Relaxed structures from a DFT study of interstitial Cl in amorphous Ga2O3

They can include metastable forms and reference structures, such as a clean host or a free molecule. Learned potentials proposed many of the starting structures, and made any amorphous part.

A periodic cell (ClGa72O108, charge -1), relaxed in r2SCAN:
181
Lattice="12.9476 0 0 0 12.9476 0 0 0 12.9476" pbc="T T T"
O 0.185 8.556 0.017
Ga 2.111 1.053 0.064
O 10.457 0.436 0.346
O 12.176 5.985 0.272
Ga 2.039 8.743 0.336
Ga 6.448 5.93 0.446
O 2.636 7.011 0.375
Ga 12.239 10.172 0.437
O 6.006 11.603 0.405
Ga 9.21 4.854 0.451
O 4.332 9.598 0.543
O 0.375 0.86 0.737
Ga 6.289 9.748 0.861
Ga 6.952 2.615 1.048
O 0.192 3.586 0.965
O 10.421 3.613 1.042
O 7.509 4.515 1.002
O 8.246 9.677 0.989
O 3.553 3.817 1.079
Ga 3.33 11.069 1.145
O 5.524 1.33 1.335
Ga 10.036 1.864 1.439
O 9.478 6.427 1.413
Ga 3.568 5.656 1.473
O 6.747 7.469 1.465
Ga 11.274 6.927 1.583
O 10.601 8.667 1.594
O 2.664 1.481 1.821
Ga 8.585 8.012 1.846
O 1.979 9.941 1.781
Ga 5.64 12.578 1.936
Ga 0.172 1.919 2.245
Ga 4.249 2.488 2.162
O 12.052 10.812 2.189
O 8.361 1.929 2.253
Ga 0.419 4.804 2.319
O 3.935 12.075 2.593
O 5.942 3.308 2.719
O 2.114 5.514 2.651
O 4.995 5.962 2.718
O 6.025 9.703 2.694
O 11.325 1.526 2.755
Ga 5.438 7.878 2.937
O 12.254 6.196 2.974
O 3.592 8.048 3.051
Ga 10.682 9.824 3.065
O 6.971 12.242 3.161
O 0.864 0.47 3.371
Ga 2.763 0.485 3.482
O 0.323 3.335 3.519
Ga 0.046 11.788 3.468
Ga 7.848 0.842 3.595
Ga 6.187 4.856 3.612
O 8.356 8.472 3.65
Ga 2.443 9.429 3.662
O 9.286 10.906 3.678
Ga 7.438 10.342 3.773
O 3.961 1.961 3.93
Ga 2.635 6.691 3.961
O 7.767 5.583 4.211
O 1.348 7.986 4.188
O 11.401 8.602 4.211
O 1.449 10.873 4.266
Ga 10.744 1.956 4.442
O 10.171 3.663 4.428
Ga 12.718 7.178 4.553
O 9.397 0.701 4.658
O 5.86 7.647 4.723
O 11.647 11.915 4.726
O 6.948 1.718 4.966
Ga 7.729 7.329 5
Ga 5.273 2.489 5.101
Ga 0.129 3.611 5.293
O 5.536 4.343 5.32
Ga 9.139 4.812 5.284
O 3.555 9.8 5.259
Ga 9.79 11.747 5.313
O 2.744 0.111 5.37
O 0.571 5.5 5.377
O 6.619 10.176 5.431
O 3.187 5.909 5.467
O 9.651 6.669 5.671
O 12.017 1.614 5.855
Ga 10.576 8.32 5.854
Ga 2.407 11.255 5.878
Ga 5.115 8.959 5.995
O 1.721 3.158 6.157
O 9.92 9.962 6.237
O 8.072 12.297 6.159
Ga 8.186 1.165 6.34
O 12.165 7.508 6.346
Ga 12.21 12.699 6.322
Ga 4.758 5.636 6.412
Ga 2.595 1.567 6.54
O 11.885 4.086 6.649
O 4.419 1.951 6.661
Ga 2.033 5.005 6.671
O 7.628 7.529 6.838
O 0.719 11.795 6.861
O 8.462 4.702 7.023
Ga 6.801 11.274 6.989
O 9.541 2.155 7.07
O 5.021 7.284 7.115
O 10.589 12.294 7.135
Ga 12.26 5.869 7.194
Ga 11.263 2.611 7.495
O 3.635 4.686 7.613
O 7.152 1.975 7.681
Ga 9.064 6.432 7.715
O 5.584 9.883 7.668
O 3.061 11.245 7.65
Ga 9.931 10.737 7.946
Ga 5.494 1.384 8.047
O 5.649 12.49 7.979
O 0.929 5.648 8.068
Ga 7.585 8.839 8.125
O 1.853 1.008 8.166
Ga 8.479 3.267 8.278
O 10.847 6.006 8.32
O 9.462 8.294 8.347
O 8.083 10.62 8.283
Ga 1.663 12.112 8.478
Cl 2.839 8.344 8.644
Ga 4.538 11.143 8.741
O 12.15 1.743 8.878
Ga 4.858 7.311 9.005
O 10.206 3.484 9.137
Ga 3.864 4.025 9.302
O 5.387 5.463 9.324
O 4.538 2.247 9.4
O 6.59 8.011 9.418
O 10.947 10.232 9.416
O 1.835 3.484 9.459
O 8.634 5.933 9.498
Ga 0.955 1.88 9.594
O 7.388 3.475 9.837
Ga 0.943 5.056 9.841
O 0.694 11.318 9.805
Ga 10.341 8.521 9.94
Ga 10.518 5.294 10.043
O 3.182 12.374 10.024
Ga 7.042 5.254 10.123
Ga 10.687 1.939 10.151
O 8.925 1.287 10.339
O 5.186 10.764 10.473
Ga 4.128 0.888 10.676
O 12.313 4.766 10.703
O 11.407 7.29 10.659
Ga 11.916 11.252 10.66
O 11.116 12.908 10.835
O 5.985 0.547 10.876
O 4.428 7.643 10.905
O 3.455 4.658 11.012
O 1.439 6.473 10.971
Ga 7.191 2.108 11.093
Ga 7.269 7.968 11.103
O 8.924 8.739 11.143
O 0.994 0.917 11.174
Ga 1.854 11.468 11.317
Ga 6.391 11.796 11.52
Ga 3.265 6.432 11.635
Ga 4.433 9.387 11.565
O 11.584 2.385 11.703
O 7.216 6.244 11.73
O 2.526 9.713 11.702
O 8.258 11.664 11.683
O 10.016 4.811 11.775
Ga 12.795 7.027 11.809
Ga 9.246 0.31 11.903
O 3.415 1.934 11.986
O 6.371 9.223 12.04
Ga 12.228 0.684 12.234
O 6.025 3.176 12.225
O 10.861 10.336 12.159
Ga 4.266 3.618 12.329
O 0.135 11.426 12.257
Ga 9.073 10.123 12.36
Ga 11.767 4.064 12.553
O 8.035 1.654 12.691
O 2.804 12.249 12.783
O 4.734 5.707 12.915

A periodic cell (ClGa72O108, charge -1), relaxed in HSE06:
181
Lattice="12.9476 0 0 0 12.9476 0 0 0 12.9476" pbc="T T T"
O 0.186 8.561 0.016
Ga 2.116 1.051 0.07
O 10.459 0.46 0.339
O 12.162 6 0.266
Ga 2.035 8.742 0.337
Ga 9.211 4.86 0.447
Ga 6.451 5.93 0.43
O 2.652 7.021 0.373
Ga 12.243 10.176 0.431
O 6.017 11.612 0.401
O 4.344 9.618 0.537
O 0.376 0.89 0.724
Ga 6.295 9.761 0.852
Ga 6.952 2.617 1.045
O 0.174 3.602 0.979
O 10.412 3.613 1.029
O 7.509 4.513 0.972
O 8.244 9.66 0.973
O 3.561 3.817 1.084
Ga 3.328 11.068 1.144
O 5.537 1.332 1.355
Ga 10.034 1.872 1.443
O 9.473 6.422 1.42
Ga 3.571 5.654 1.473
O 6.746 7.45 1.474
Ga 11.266 6.918 1.59
O 10.589 8.652 1.61
O 2.677 1.481 1.82
O 1.995 9.931 1.785
Ga 8.579 8.007 1.85
Ga 5.646 12.576 1.936
Ga 0.162 1.92 2.246
O 8.359 1.919 2.248
Ga 4.259 2.487 2.164
O 12.056 10.797 2.189
Ga 0.425 4.801 2.336
O 2.115 5.524 2.647
O 3.94 12.079 2.582
O 5.945 3.325 2.71
O 4.973 5.967 2.74
O 6.042 9.698 2.682
O 11.319 1.542 2.76
Ga 5.441 7.882 2.935
O 12.26 6.195 2.974
O 3.6 8.056 3.067
Ga 10.687 9.815 3.066
O 6.977 12.241 3.157
O 0.87 0.452 3.341
Ga 2.767 0.487 3.474
O 0.327 3.328 3.527
Ga 0.05 11.776 3.467
Ga 7.849 0.84 3.595
Ga 6.168 4.86 3.621
O 8.352 8.466 3.652
Ga 2.441 9.423 3.674
O 9.289 10.89 3.688
Ga 7.438 10.339 3.775
O 3.973 1.954 3.927
Ga 2.654 6.687 3.959
O 7.748 5.582 4.226
O 1.361 7.972 4.197
O 11.41 8.597 4.211
O 1.447 10.866 4.272
Ga 10.737 1.953 4.448
O 10.152 3.652 4.449
Ga 12.729 7.174 4.553
O 9.393 0.696 4.658
O 5.864 7.665 4.721
O 11.65 11.914 4.72
O 6.945 1.709 4.966
Ga 7.721 7.33 5.001
Ga 5.273 2.483 5.106
Ga 0.139 3.609 5.298
O 5.523 4.337 5.325
Ga 9.127 4.816 5.283
O 3.553 9.806 5.267
Ga 9.792 11.739 5.316
O 2.731 0.115 5.363
O 0.571 5.49 5.383
O 6.616 10.185 5.429
O 3.182 5.901 5.471
O 9.647 6.667 5.669
Ga 10.581 8.309 5.844
O 12.007 1.604 5.856
Ga 2.407 11.259 5.881
Ga 5.114 8.963 5.996
O 1.724 3.153 6.163
O 9.938 9.95 6.239
O 8.078 12.296 6.165
Ga 8.184 1.162 6.34
O 12.161 7.49 6.337
Ga 12.209 12.691 6.316
Ga 4.746 5.629 6.42
Ga 2.594 1.561 6.543
O 11.891 4.075 6.648
O 4.418 1.933 6.657
Ga 2.03 5.003 6.675
O 7.641 7.53 6.836
O 0.725 11.807 6.862
O 8.465 4.698 7.023
Ga 6.806 11.27 6.988
O 9.536 2.143 7.082
O 5.028 7.28 7.107
O 10.595 12.276 7.126
Ga 12.258 5.859 7.193
Ga 11.257 2.606 7.489
O 3.629 4.683 7.619
O 7.148 1.977 7.675
Ga 9.067 6.427 7.713
O 5.582 9.889 7.662
O 3.062 11.251 7.657
Ga 9.938 10.725 7.942
Ga 5.495 1.382 8.046
O 5.656 12.49 7.979
O 0.921 5.635 8.069
Ga 7.598 8.83 8.126
O 1.849 1.009 8.169
Ga 8.476 3.266 8.277
O 10.845 5.998 8.316
O 8.09 10.608 8.268
O 9.466 8.29 8.354
Ga 1.665 12.114 8.483
Cl 2.837 8.313 8.632
Ga 4.547 11.146 8.738
O 12.145 1.759 8.879
Ga 4.862 7.309 8.998
O 10.198 3.484 9.135
Ga 3.857 4.021 9.306
O 5.387 5.467 9.317
O 4.533 2.244 9.392
O 6.59 8.017 9.414
O 10.945 10.241 9.421
O 1.831 3.49 9.479
O 8.632 5.926 9.49
Ga 0.95 1.887 9.591
O 7.384 3.475 9.838
Ga 0.936 5.063 9.845
O 0.696 11.324 9.808
Ga 10.345 8.529 9.941
Ga 10.515 5.286 10.038
O 3.182 12.378 10.032
Ga 7.039 5.255 10.11
Ga 10.685 1.949 10.15
O 8.932 1.294 10.35
O 5.185 10.77 10.476
O 11.422 7.309 10.648
Ga 4.125 0.893 10.674
O 12.307 4.779 10.703
Ga 11.918 11.262 10.663
O 11.124 12.916 10.841
O 5.981 0.551 10.873
O 4.415 7.65 10.897
O 3.471 4.661 11.014
O 1.437 6.466 10.982
Ga 7.186 2.111 11.097
Ga 7.271 7.975 11.095
O 8.922 8.748 11.135
O 0.988 0.93 11.168
Ga 1.854 11.465 11.319
Ga 6.391 11.806 11.519
Ga 3.268 6.433 11.636
Ga 4.437 9.387 11.567
O 11.583 2.404 11.695
O 7.203 6.252 11.712
O 2.532 9.717 11.713
O 8.257 11.671 11.69
O 10.019 4.831 11.776
Ga 12.79 7.033 11.807
Ga 9.244 0.319 11.908
O 3.413 1.931 11.986
O 6.368 9.216 12.039
Ga 12.232 0.713 12.222
O 6.014 3.163 12.23
O 10.86 10.341 12.166
Ga 4.261 3.615 12.333
O 0.136 11.42 12.252
Ga 9.074 10.126 12.355
Ga 11.763 4.079 12.555
O 8.027 1.654 12.688
O 2.789 12.246 12.789
O 4.735 5.705 12.922
